Relaxed surfaces of HgZn2Te3 (Cc)

Miller indices refer to the conventional cell with roughly a = 7.7 Å, b = 13.4 Å, c = 7.7 Å, beta = 109.3°. A slab's termination, or an adsorbate's site, needn't be the most stable one. Unless it was free, the lattice is the bulk crystal's, which may come from another functional.

A (010) slab with H added as an adsorbate (HHg4Te12Zn8), relaxed in r2SCAN with the first 16 atoms held:
25
Lattice="7.6525 0 0 -2.5247 7.2296 0 0 0 25.3762" pbc="T T F"
Te 6.372 0.769 5.72
Te 1.446 4.578 5.785
Hg -0.96 3.405 6.497
Zn 1.588 7.045 6.52
Zn 7.56 0.065 7.955
Te 2.404 1.021 8.028
Zn 2.487 3.704 8.031
Te 4.974 4.65 8.308
Te 6.39 1.045 10.159
Te 1.219 4.443 10.284
Hg 3.745 0.045 10.37
Zn 6.318 3.683 10.401
Hg 7.571 0.045 12.507
Zn 2.492 3.683 12.475
Te 5.045 4.443 12.592
Te 2.564 1.045 12.717
Te 1.012 4.754 14.363
Zn 3.729 0.134 14.948
Te 6.266 0.994 14.882
Zn 6.25 3.682 14.865
H 1.85 4.124 15.871
Zn -2.208 7.024 16.411
Hg 3.054 3.253 17.041
Te 5.549 4.588 17.195
Te 2.633 0.466 17.276

A (010) slab with H added as an adsorbate (HHg4Te12Zn8, net moment 1 μB), relaxed in r2SCAN with the first 16 atoms held:
25
Lattice="7.6525 0 0 -2.5247 7.2296 0 0 0 25.3762" pbc="T T F"
Te 6.372 0.769 5.72
Te 1.446 4.578 5.785
Hg -0.96 3.405 6.497
Zn 1.588 7.045 6.52
Zn 7.56 0.065 7.955
Te 2.404 1.021 8.028
Zn 2.487 3.704 8.031
Te 4.974 4.65 8.308
Te 6.39 1.045 10.159
Te 1.219 4.443 10.284
Hg 3.745 0.045 10.37
Zn 6.318 3.683 10.401
Hg 7.571 0.045 12.507
Zn 2.492 3.683 12.475
Te 5.045 4.443 12.592
Te 2.564 1.045 12.717
Te 1.291 4.568 14.689
Te 6.219 1.033 14.841
Zn -1.236 3.724 14.784
Zn 1.213 7.222 14.853
Zn -2.317 6.91 16.3
Te 4.734 4.467 16.678
Te 2.497 0.445 17.172
Hg 1.726 2.967 17.664
H 1.143 4.339 18.34

A (010) slab with H added as an adsorbate (HHg4Te12Zn8), relaxed in r2SCAN with the first 16 atoms held:
25
Lattice="7.6525 0 0 -2.5247 7.2296 0 0 0 25.3762" pbc="T T F"
Te 6.372 0.769 5.72
Te 1.446 4.578 5.785
Hg -0.96 3.405 6.497
Zn 1.588 7.045 6.52
Zn 7.56 0.065 7.955
Te 2.404 1.021 8.028
Zn 2.487 3.704 8.031
Te 4.974 4.65 8.308
Te 6.39 1.045 10.159
Te 1.219 4.443 10.284
Hg 3.745 0.045 10.37
Zn 6.318 3.683 10.401
Hg 7.571 0.045 12.507
Zn 2.492 3.683 12.475
Te 5.045 4.443 12.592
Te 2.564 1.045 12.717
Te 1.211 4.621 14.599
Te 6.3 0.994 14.847
Zn 6.343 3.678 14.837
Zn 3.794 0.068 14.907
Hg 2.991 3.335 16.43
Te 5.35 4.659 17.029
Zn 7.496 0.121 17.103
Te 2.541 0.696 17.091
H 6.825 0.675 18.377

A (010) slab with H added as an adsorbate (HHg4Te12Zn8, net moment 1 μB), relaxed in r2SCAN with the first 16 atoms held:
25
Lattice="7.6525 0 0 -2.5247 7.2296 0 0 0 25.3762" pbc="T T F"
Te 6.372 0.769 5.72
Te 1.446 4.578 5.785
Hg -0.96 3.405 6.497
Zn 1.588 7.045 6.52
Zn 7.56 0.065 7.955
Te 2.404 1.021 8.028
Zn 2.487 3.704 8.031
Te 4.974 4.65 8.308
Te 6.39 1.045 10.159
Te 1.219 4.443 10.284
Hg 3.745 0.045 10.37
Zn 6.318 3.683 10.401
Hg 7.571 0.045 12.507
Zn 2.492 3.683 12.475
Te 5.045 4.443 12.592
Te 2.564 1.045 12.717
Te 1.176 4.626 14.589
Te 6.151 1.074 14.805
Zn 3.666 0.069 14.935
Zn 6.281 3.765 14.861
Zn -2.329 7.104 16.275
Hg 1.961 4.037 17.108
Te 5.344 4.686 17.086
Te 2.471 0.597 17.164
H 2.146 3.875 18.716

A (010) slab with H added as an adsorbate (HHg4Te12Zn8, net moment 1 μB), relaxed in r2SCAN with the first 16 atoms held:
25
Lattice="7.6525 0 0 -2.5247 7.2296 0 0 0 25.3762" pbc="T T F"
Te 6.372 0.769 5.72
Te 1.446 4.578 5.785
Hg -0.96 3.405 6.497
Zn 1.588 7.045 6.52
Zn 7.56 0.065 7.955
Te 2.404 1.021 8.028
Zn 2.487 3.704 8.031
Te 4.974 4.65 8.308
Te 6.39 1.045 10.159
Te 1.219 4.443 10.284
Hg 3.745 0.045 10.37
Zn 6.318 3.683 10.401
Hg 7.571 0.045 12.507
Zn 2.492 3.683 12.475
Te 5.045 4.443 12.592
Te 2.564 1.045 12.717
Te 1.225 4.639 14.624
Zn -1.225 3.677 14.715
Zn 3.716 0.065 14.913
Te 6.265 1.002 14.88
Zn -2.165 7.015 16.353
Te 4.964 4.502 16.816
Te 2.61 0.54 17.248
Hg 1.7 3.287 17.276
H -1.396 4.332 17.859
